Relaxed structures: amorphous Ni62Pd31P7

A learned potential made each cell by melting and quenching, and DFT then relaxed it at 0 K.

A cell of the glass, with its volume free (Ni60P6Pd30), relaxed in r2SCAN:
96
Lattice="10.5434 0 0 0 10.5434 0 0 0 10.5434" pbc="T T T"
Pd 1.002 5.893 0.101
Ni 0.19 3.502 0.414
Pd 2.144 8.312 0.362
Ni 7.259 10.011 0.415
Ni 5.793 4.774 0.853
Ni 6.617 7.067 1.02
Pd 9.113 7.421 1.024
Pd 8.595 1.892 1.055
Ni 5.116 0.043 1.219
Pd 0.75 1.079 1.226
Pd 8.439 4.665 1.212
Ni 5.971 2.336 1.372
Ni 3.233 6.173 1.533
Pd 3.35 1.869 1.733
Ni 4.46 8.268 1.697
P 8.71 9.533 1.919
Ni 0.322 9.291 1.971
Ni 1.76 4.101 2.107
Ni 4.207 4.07 2.349
Pd 2.719 9.947 2.411
Ni 7.064 0.531 2.53
Ni 1.604 7.481 2.626
Ni 10.264 2.969 2.661
Pd 10.456 5.745 2.696
Ni 6.958 8.582 2.734
Ni 9.508 0.548 3.138
Pd 6.659 3.961 3.115
Pd 5.29 6.33 3.102
Ni 7.902 6.377 3.16
Ni 5.138 1.987 3.74
Pd 5.118 10.027 3.722
Ni 2.776 5.551 3.764
Ni 9.393 8.428 3.752
Pd 1.327 1.146 3.874
Ni 2.797 3.081 4.005
Ni 8.853 4.216 4.022
Ni 7.811 1.951 4.159
Pd 3.417 8.095 4.227
Ni 1.076 9.235 4.392
Ni 0.72 4.317 4.592
Ni 4.681 4.359 4.625
Ni 7.481 10.036 4.67
Ni 1.194 6.842 4.842
Ni 9.984 2.294 4.915
Ni 6.05 7.907 4.926
Ni 9.494 6.237 5.058
Ni 3.21 0.131 5.19
Ni 9.657 10.526 5.398
Pd 6.945 5.557 5.468
P 8.118 7.859 5.455
Ni 6.388 3.042 5.619
Ni 4.215 6.431 5.771
Ni 4.035 2.375 5.889
Ni 5.564 0.616 5.972
Ni 1.65 2.528 6.035
Ni 2.61 4.663 6.022
Ni 10.146 8.33 6.192
Ni 1.195 0.075 6.421
Ni 4.581 9.057 6.373
Pd 9.341 4.15 6.507
Pd 7.84 1.342 6.675
Pd 2.176 8.316 6.712
Ni 4.917 4.451 6.885
Pd 7.036 9.173 7.051
Ni 10.216 1.843 7.18
Pd 0.574 6.104 7.161
Ni 8.392 6.738 7.376
Ni 3.57 0.522 7.601
Ni 7.165 4.339 7.74
Pd 5.789 6.788 7.735
Ni 5.712 2.296 7.853
Pd 9.399 10.03 7.911
P 1.683 1.54 7.978
Ni 3.413 3.013 8.103
Pd 3.162 5.789 8.247
P 8.71 2.887 8.463
Pd 1.073 3.825 8.459
P 1.701 7.414 8.831
Pd 3.879 8.532 8.777
Pd 1.291 10.027 9.021
Pd 5.68 10.535 8.957
Ni 5.212 4.408 9.148
Pd 10.034 7.746 9.098
Ni 7.901 1.047 9.249
Pd 9.359 5.003 9.212
Ni 7.44 8.185 9.375
Ni 10.248 1.638 9.521
Ni 7.116 5.819 9.677
Ni 7.096 3.238 9.949
Ni 2.14 2.013 9.987
Ni 4.669 2.11 10.008
Ni 4.704 6.571 10.229
Ni 3.347 0.029 10.347
Pd 3.178 4.203 10.532
P 5.558 8.689 10.451
Ni 9.599 9.996 10.486

A cell of the glass, with its volume free (Ni62P8Pd31), relaxed in r2SCAN:
101
Lattice="10.7079 0 0 0 10.7079 0 0 0 10.7079" pbc="T T T"
Ni 5.13 2.959 0.042
Ni 2.43 8.276 0.111
Pd 7.487 2.203 0.177
Pd 9.102 7.075 0.364
Pd 0.19 1.072 0.463
Pd 4.795 7.576 0.622
P 6.859 4.243 0.817
Ni 4.85 5.119 0.82
Ni 3.935 10.062 0.783
Ni 2.677 5.965 1.091
P 8.011 9.024 1.195
Pd 2.685 1.522 1.593
Ni 9.353 3.069 1.586
Ni 1.062 3.557 1.56
Pd 0.714 7.449 1.737
Ni 1.66 9.946 1.73
Pd 5.396 1.284 1.841
Ni 5.992 9.557 1.811
Ni 6.943 7.282 1.919
Ni 9.928 9.636 2.002
Ni 10.216 5.343 2.076
Pd 8.149 0.77 2.341
Ni 3.476 3.811 2.262
Ni 7.819 5.135 2.479
Ni 5.805 3.657 2.717
Ni 10.694 1.456 2.814
Pd 3.092 7.951 2.786
Ni 9.205 7.374 3.008
Ni 3.852 10.312 3.091
Ni 2.016 5.359 3.224
Pd 5.02 6.084 3.154
P 10.446 3.618 3.383
Ni 7.685 9.224 3.441
Ni 0.99 9.004 3.748
Ni 8.071 2.86 3.758
Ni 1.784 3.042 3.818
Ni 4.029 1.86 3.993
Ni 6.116 0.436 4.22
Pd 1.797 0.542 4.242
Ni 7.344 6.891 4.327
Pd 5.331 8.603 4.301
Ni 9.247 5.104 4.376
Pd 0.464 6.774 4.441
Pd 9.742 10.373 4.44
P 5.965 2.656 4.679
Pd 3.932 4.235 4.825
Ni 6.886 4.632 4.805
Ni 3.032 6.674 4.982
P 8.852 8.22 5.145
Pd 10.142 2.136 5.173
P 4.122 10.524 5.235
Ni 2.546 9.074 5.579
Pd 0.645 4.448 5.761
Ni 7.557 9.935 5.755
Pd 5.395 6.409 5.874
Ni 0.054 8.715 6.085
Pd 7.488 1.82 6.195
Pd 2.38 2.363 6.248
Ni 4.905 1.537 6.358
Ni 8.757 4.009 6.467
Ni 9.465 6.473 6.483
Ni 0.972 0.221 6.565
Ni 5.715 3.904 6.819
Ni 7.34 7.832 6.817
Ni 5.396 9.449 6.778
Ni 9.374 0.325 6.883
P 7.342 5.581 6.892
Pd 1.417 6.657 6.948
Ni 3.606 5.203 7.132
Ni 3.685 7.709 7.107
Ni 3.218 0.105 7.399
Ni 0.123 2.46 7.478
Pd 9.277 8.855 8.145
Ni 7.306 10.617 8.077
Ni 3.869 2.935 8.17
Pd 1.617 8.949 8.169
P 5.206 0.309 8.303
Pd 1.598 4.321 8.273
Ni 9.872 4.745 8.408
Ni 5.597 6.864 8.367
Ni 6.138 2.201 8.593
Pd 8.757 2.178 8.618
Ni 7.335 4.31 8.669
Ni 8.27 6.536 8.669
Ni 0.033 0.344 8.75
Ni 1.855 1.835 8.914
Ni 0.017 6.893 8.952
Ni 5.018 4.7 9.126
Pd 4.265 9.056 9.136
Pd 3.06 6.402 9.324
Pd 6.975 8.528 9.745
Ni 3.947 1.19 9.833
Ni 0.026 3.189 10.012
Ni 2.1 10.532 10.058
Ni 6.052 0.149 10.341
Pd 8.638 10.597 10.32
Ni 6.725 6.061 10.413
Pd 0.111 9.051 10.378
Pd 2.806 3.7 10.496
Ni 8.822 4.62 10.569
Ni 0.656 5.407 10.631

A cell of the glass, with its volume free (Ni61P6Pd31), relaxed in r2SCAN:
98
Lattice="10.6095 0 0 0 10.6095 0 0 0 10.6095" pbc="T T T"
Ni 9.818 4.128 0.029
Ni 1.537 3.319 0.073
Ni 0.371 7.935 0.414
Ni 10.285 1.752 0.598
Ni 1.261 5.515 0.61
Ni 3.717 5.404 0.739
Ni 3.727 2.856 0.839
Ni 6.905 8.456 0.805
Pd 8.343 0.159 0.928
Pd 3.871 0.087 1.094
Ni 9.501 6.148 1.13
Pd 6.144 2.001 1.328
Ni 5.82 6.369 1.255
Pd 2.701 7.682 1.263
Pd 1.034 10.065 1.402
Ni 7.42 4.547 1.532
P 6.041 10.275 1.77
Ni 9.162 8.522 1.854
Pd 1.741 1.879 2.031
Ni 8.658 2.676 2.026
Ni 0.139 3.862 2.213
P 7.782 6.822 2.159
Ni 4.875 8.437 2.204
Ni 5.098 4.217 2.316
Ni 2.501 4.269 2.476
Ni 9.954 0.892 2.845
Pd 0.751 6.512 2.859
Pd 3.882 6.181 3.181
Ni 7.184 0.728 3.331
Pd 4.178 2.083 3.288
Ni 8.966 4.998 3.277
Ni 7.074 8.777 3.294
Pd 0.256 9.103 3.649
Pd 6.501 5.973 3.845
Pd 2.8 8.441 3.777
Ni 4.911 10.338 3.783
Pd 6.935 3.254 3.854
P 8.783 9.967 3.919
Pd 2.276 0.293 3.986
Ni 9.042 7.29 4.076
Pd 1.649 2.845 4.45
Pd 9.569 2.886 4.567
Ni 5.159 8.102 4.622
Ni 1.765 5.225 4.797
P 10.265 5.621 4.889
Pd 4.323 4.161 4.997
Ni 10.557 0.646 5.077
Ni 5.629 1.686 5.371
Ni 0.899 7.458 5.4
Pd 8.067 0.717 5.738
Ni 8.169 4.918 5.745
Pd 3.446 6.784 5.759
Pd 7.273 7.8 5.794
Ni 9.453 9.125 5.857
Ni 3.676 9.598 5.884
Ni 1.297 9.689 6.022
Ni 5.945 10.009 5.953
Pd 3.259 1.406 6.187
P 6.518 3.528 6.224
Ni 5.907 5.706 6.368
Ni 10.53 4.28 6.578
Ni 0.814 2.054 6.652
Ni 2.413 3.915 6.701
Pd 9.531 6.785 6.849
Ni 8.411 2.79 7.119
Ni 1.456 6.14 7.214
Ni 9.956 0.206 7.422
Ni 4.686 3.102 7.384
Pd 5.064 8.036 7.503
Ni 2.521 8.319 7.492
Ni 3.977 5.408 7.634
Ni 7.588 9.483 7.692
Pd 6.422 1.263 7.812
Ni 1.638 0.202 7.981
Ni 0.265 8.617 7.994
Ni 7.362 6.71 8.088
Ni 6.517 4.369 8.315
Ni 2.581 2.315 8.445
Ni 8.936 4.664 8.37
Pd 4.128 10.534 8.423
Ni 1.241 4.381 8.705
Pd 10.376 2.359 8.811
Ni 8.438 0.624 9.095
Pd 10.44 6.333 9.291
P 6.521 8.359 9.254
Ni 3.56 4.126 9.435
Pd 2.687 6.624 9.39
Ni 5.335 6.277 9.45
Ni 4.878 2.059 9.595
Pd 8.846 8.474 9.702
Pd 2.197 9.206 9.784
Ni 10.527 10.392 9.759
Pd 7.779 2.842 9.962
Ni 6.187 10.48 10.066
Ni 1.984 1.065 10.242
Ni 7.7 5.723 10.161
Ni 4.623 8.458 10.304
Ni 5.66 4.169 10.557

A cell of the glass, with its volume free (Ni63P8Pd31), relaxed in r2SCAN:
102
Lattice="10.7419 0 0 0 10.7419 0 0 0 10.7419" pbc="T T T"
P 5.136 2.077 0.246
Ni 9.103 2.556 0.268
Ni 7.923 7.51 0.279
Ni 8.783 4.934 0.44
Ni 3.373 5.7 0.451
Ni 5.76 6.114 0.525
Ni 4.721 10.567 0.647
Ni 6.807 3.511 0.7
Ni 2.256 3.557 0.997
Pd 10.233 6.803 1.038
Ni 6.996 9.86 1.057
Pd 9.509 9.31 1.184
Pd 0.426 1.116 1.272
Ni 4.569 3.926 1.31
Pd 3.625 8.149 1.442
Ni 10.738 3.662 1.742
Ni 2.536 10.535 1.894
Pd 8.647 0.847 2.048
Ni 1.09 8.577 2.007
Ni 6.238 1.262 2.061
Ni 3.914 1.794 2.145
Ni 6.234 7.913 2.066
Pd 1.694 5.739 2.232
Ni 8.385 3.315 2.427
Pd 7.266 5.551 2.415
Pd 4.565 5.939 2.839
Ni 1.738 2.305 2.866
Ni 8.661 7.713 3.037
Ni 4.734 10.093 2.971
Ni 9.711 5.327 3.051
Ni 6.037 3.449 3.155
P 10.247 9.195 3.402
Pd 7.179 9.787 3.568
P 4.774 8.017 3.665
Ni 0.845 0.165 3.779
Pd 3.434 3.813 3.845
P 3.002 0.595 3.89
Pd 10.133 2.248 3.892
Ni 7.552 1.73 4.123
Ni 0.906 4.293 4.146
Pd 2.649 8.86 4.095
Pd 0.465 7.086 4.223
Pd 5.073 1.458 4.418
Ni 6.641 7.062 4.457
Ni 9.262 10.686 4.67
P 8.904 6.406 4.762
Pd 8.195 4.119 4.914
Ni 1.995 2.131 5.161
Pd 5.58 4.835 5.204
Pd 3.262 6.44 5.274
Ni 5.479 9.058 5.376
Ni 0.263 9.318 5.531
Ni 8.29 8.447 5.631
Ni 7.149 0.075 5.837
Ni 2.454 10.637 5.965
Ni 10.73 3.144 6.097
Ni 10.471 5.44 6.086
Ni 8.742 1.819 6.164
Ni 2.107 4.342 6.213
P 1.677 7.887 6.191
Ni 0.249 0.811 6.334
Ni 6.504 2.412 6.315
Ni 4.151 2.952 6.255
Ni 8.114 6.129 6.692
Pd 4.793 0.36 6.791
Pd 5.828 6.964 6.958
Ni 10.2 7.59 7.03
Pd 3.642 8.596 7.189
Ni 8.821 4.049 7.409
Ni 4.113 4.995 7.356
Pd 9.218 10.041 7.416
Ni 6.372 4.359 7.496
Ni 6.53 9.312 7.513
Pd 2.146 2.193 7.654
Pd 1.739 6.364 7.836
Ni 1.083 9.145 7.972
Ni 7.315 0.921 8.094
Ni 0.52 4.194 8.108
Ni 9.824 2.017 8.172
Ni 8.131 7.818 8.272
Ni 2.9 10.705 8.448
P 0.715 0.544 8.534
Pd 5.002 2.231 8.63
Ni 9.821 6.08 8.906
Ni 7.53 3.104 9.164
Pd 4.312 6.708 9.159
Ni 5.356 10.433 9.167
Pd 2.785 4.175 9.305
Pd 7.247 5.794 9.279
P 9.614 3.928 9.457
Ni 10.015 8.391 9.544
Ni 7.644 9.616 9.593
Ni 5.243 4.381 9.767
Ni 3.574 8.989 9.815
Ni 0.664 2.513 9.936
Pd 9.548 0.329 9.964
Pd 1.653 7.29 10.327
Ni 5.781 8.358 10.376
Pd 1.272 9.895 10.444
Ni 7.026 1.134 10.482
Pd 2.928 1.455 10.483
Ni 0.637 4.929 10.528

A cell of the glass, with its volume free (Ni61P6Pd31), relaxed in r2SCAN:
98
Lattice="10.6343 0 0 0 10.6343 0 0 0 10.6343" pbc="T T T"
P 1.331 0.575 0.026
Ni 8.228 8.095 0.022
P 5.735 8.771 0.134
Pd 5.781 2.504 0.269
Pd 7.725 4.753 0.555
Ni 4.122 7.394 0.575
Ni 3.26 1.244 0.782
Pd 4.929 5.04 0.86
Pd 6.995 0.004 0.959
Pd 1.82 4.91 1.039
Ni 10.01 3.669 1.291
Pd 9.919 0.917 1.355
P 8.319 6.683 1.666
Pd 1.88 7.516 1.682
Ni 9.863 8.273 1.734
Pd 4.274 9.592 1.842
Pd 1.481 10.032 2
Ni 1.324 2.158 2.086
Ni 7.765 2.347 2.09
Ni 6.656 8.246 2.065
Pd 3.579 3.246 2.276
Ni 10.35 6.057 2.384
Ni 5.335 1.331 2.46
Ni 5.992 3.737 2.659
Ni 6.532 5.973 2.735
Ni 3.982 6.225 2.861
Ni 8.525 4.63 3.089
Pd 8.624 9.883 3.076
Ni 0.758 4.116 3.204
Ni 9.699 2.483 3.442
Pd 3.085 0.789 3.535
P 7.103 0.942 3.611
Ni 1.749 6.182 3.749
Ni 8.537 7.306 3.734
Pd 0.289 8.403 3.943
Ni 3.081 8.361 3.931
Ni 5.814 9.891 3.85
Pd 0.512 0.589 4.181
Ni 7.231 2.995 4.484
Pd 5.644 7.473 4.491
Ni 5.222 4.885 4.589
Pd 2.743 3.967 4.66
Pd 4.795 2.393 4.779
Ni 10.286 5.668 4.768
Ni 8.789 0.825 4.97
P 9.119 3.859 5.072
Ni 3.414 6.225 5.323
Ni 0.477 3.183 5.373
Pd 7.553 5.665 5.45
Pd 7.687 9.032 5.502
Ni 4.286 10.577 5.491
Ni 1.99 9.734 5.661
Ni 6.589 0.947 5.826
Ni 1.375 7.418 5.864
Ni 9.495 7.314 6.138
Ni 10.302 9.591 6.119
Pd 2.329 1.577 6.189
Ni 1.336 5.114 6.433
Pd 4.031 8.308 6.416
Ni 10.434 1.318 6.478
Ni 8.309 2.543 6.611
Ni 6.142 3.638 6.635
Ni 9.715 4.54 7.103
Ni 4.924 5.92 7.104
Ni 8.434 0.057 7.238
Ni 5.756 9.908 7.219
Ni 6.746 7.589 7.283
Pd 4.704 1.674 7.449
Pd 3.361 3.948 7.438
Ni 2.695 6.577 7.64
P 6.87 5.416 7.687
Ni 3.24 10.237 7.783
Ni 0.969 3.034 7.859
Ni 1.521 8.608 7.911
Ni 0.264 6.518 7.993
Pd 9.305 8.512 8.246
Pd 0.702 0.242 8.412
Ni 9.563 2.098 8.51
Pd 6.971 1.475 8.631
Ni 8.599 6.161 8.635
Ni 7.834 3.801 8.665
Ni 5.467 4.087 8.95
Ni 4.374 8.227 8.892
Ni 2.736 1.623 9.003
Ni 6.926 9.251 9.036
Ni 1.6 4.892 9.138
Ni 3.82 5.73 9.423
Ni 9.979 4.198 9.528
Pd 4.899 0.128 9.745
Pd 6.245 6.624 9.714
Pd 8.915 10.625 9.749
Ni 2.07 7.214 9.816
Ni 3.403 3.468 10.185
Ni 2.745 9.557 10.209
Ni 0.963 2.659 10.328
Pd 0.306 9.007 10.327
Ni 8.464 2.383 10.52
Pd 10.335 6.397 10.535

A cell of the glass, with its volume free (Ni63P8Pd31), relaxed in r2SCAN:
102
Lattice="10.7348 0 0 0 10.7348 0 0 0 10.7348" pbc="T T T"
Ni 8.22 10.567 0.424
P 3.435 5.991 0.494
Ni 10.571 6.629 0.529
Ni 6.023 0.56 0.929
Ni 5.534 6.088 1.024
Pd 7.788 2.596 1.11
Pd 2.05 7.819 1.141
Ni 6.285 8.496 1.114
Pd 10.567 9.193 1.072
Pd 1.961 0.047 1.204
Pd 1.257 2.809 1.177
Ni 4.265 4.055 1.212
Ni 3.82 1.612 1.302
Pd 8.15 6.279 1.326
Pd 10.105 0.963 1.459
Ni 9.864 4.394 1.455
Ni 1.665 5.292 1.484
Ni 4.243 9.807 1.749
Ni 6.631 4.449 2.242
Ni 4.2 7.513 2.389
Pd 8.358 8.859 2.452
Ni 5.579 2.357 2.575
Ni 7.763 0.716 2.742
P 6.212 9.964 2.705
Pd 10.536 7.134 2.942
Pd 3.021 3.203 3.187
Ni 1.275 1.262 3.349
Ni 4.51 5.235 3.303
Pd 6.471 7.127 3.403
Pd 2.284 9.266 3.407
Pd 9.706 2.421 3.516
Pd 0.663 4.411 3.586
Pd 3.805 0.791 3.755
Pd 2.276 6.603 3.772
Pd 10.356 10.072 3.809
Pd 8.691 5.185 3.86
Ni 7.381 2.943 4.032
Ni 4.815 9.193 4.126
P 6.347 4.955 4.364
Ni 6.203 0.931 4.641
P 8.554 0.617 4.719
Ni 7.184 9.51 4.721
Ni 5.054 3.191 4.883
Pd 8.886 7.759 4.996
Ni 4.419 6.778 5.117
Ni 1.587 2.606 5.306
Ni 3.043 4.604 5.253
Ni 0.005 6.056 5.341
Ni 0.855 8.414 5.269
Pd 1.926 0.111 5.618
Ni 10.408 1.157 5.728
Ni 6.732 6.508 5.848
Ni 3.215 8.672 5.806
Pd 9.8 3.634 5.983
Ni 4.391 0.102 6.2
Ni 7.15 4.124 6.162
Ni 2.079 6.555 6.315
Ni 5.589 8.585 6.306
Ni 7.925 1.857 6.37
P 1.178 4.449 6.362
Ni 8.981 10.027 6.38
P 5.717 1.851 6.539
Ni 4.883 4.977 6.683
Ni 3.567 2.533 6.811
Ni 8.835 5.868 6.806
Ni 10.321 7.805 7.035
Ni 6.701 10.619 7.136
Ni 0.314 10.151 7.432
Ni 3.897 6.977 7.676
Pd 7.893 8.125 7.669
Ni 1.927 8.471 7.692
Ni 9.607 1.376 7.937
Ni 2.763 4.75 7.855
Ni 0.35 5.704 7.919
Ni 2.526 0.384 8.022
Pd 1.053 2.694 8.037
Ni 6.723 5.677 8.072
Ni 4.188 9.432 8.128
Ni 5.939 3.352 8.16
Pd 8.458 3.736 8.292
P 5.73 7.759 8.31
Ni 4.89 1.117 8.462
P 3.912 3.154 8.908
Ni 8.994 10.084 8.908
Pd 7.421 1.468 9.318
Pd 0.057 8.222 9.337
Ni 4.698 5.252 9.447
Pd 9.002 6.046 9.402
Ni 2.112 6.569 9.476
Pd 6.42 9.715 9.541
Pd 0.449 0.396 9.726
Ni 2.222 9.395 9.797
Ni 2.647 1.76 9.969
Ni 6.742 7.005 10
Ni 0.344 4.728 10.059
Pd 9.851 2.656 10.178
Ni 2.561 4.192 10.218
Ni 6.971 4.544 10.349
Pd 4.29 7.985 10.29
Ni 4.101 10.656 10.298
Ni 5.409 2.635 10.495
Ni 8.58 8.33 10.546
